Computed properties of Mg4Ag6InHg (P2/m)

This crystal was modelled from Mg2Ag3In (P-3m1; itself a constructed crystal) by making a 1 + 1 superlattice of In and Hg (10-10) planes ({211} on the underlying cubic axes).

Structure relaxed by r2SCAN in our DFT code. Relaxed separately: PBEsol (our DFT code) and the machine-learned potential MACE-MPA-0.

Computing times, on virtual CPUs of a shared Intel Xeon server
Method | k-points | One run
r2SCAN (our DFT code) | 7×6×4 | 2.3 min on 2 CPUs
r2SCAN (VASP) | 7×6×4 | not given
PBEsol (our DFT code) | 7×6×4 | 2.6 min on 1 CPU
OFR2 (VASP) | 7×6×4 | not given
r2SCAN+SOC (our DFT code) | 7×6×4 | 3.5 min on 4 CPUs
HSE06 (our DFT code) | 7×6×4 | 4 min on 8 CPUs
MACE-MPA-0 | n/a | under 1 s on 1 CPU
One run is the wall time to compute the 12-atom cell from scratch, at fixed geometry with those k-points, plus any analysis of its bands, orbitals and charges, which differs between methods.

The density of states is a broadened average over interpolated bands, and can be 20% or more from the value at the Fermi level itself.

The crystal is monoclinic (P2/m). Its primitive cell in fractional coordinates:
a, b, c = 4.672, 5.787, 8.159 Å; α, β, γ = 90.69°, 90°, 90°
Mg 0.5 0.8185 0.1642
Mg 0 0.8263 0.6693
Mg 0 0.1737 0.3307
Mg 0.5 0.1815 0.8358
Ag 0 0 0
Ag 0.5 0 0.5
Ag 0.5 0.3119 0.1689
Ag 0 0.3172 0.6649
Ag 0 0.6828 0.3351
Ag 0.5 0.6881 0.8311
Hg 0 0.5 0
In 0.5 0.5 0.5

Method | Formation energy (eV/atom) | Volume per atom (Å³) | Bulk modulus (GPa) | Density of states within 0.4 eV of E_F (states/eV per atom)
r2SCAN | −0.154 | 18.38 | n/a | 0.23
PBEsol | −0.201 | 17.96 | n/a | 0.24
MACE-MPA-0 | −0.171 | 18.90 | 62 | n/a

It has no band gap in r2SCAN. It has none in HSE06 either.

At 0 K, MACE-MPA-0 finds no imaginary vibration in a supercell of 48 atoms.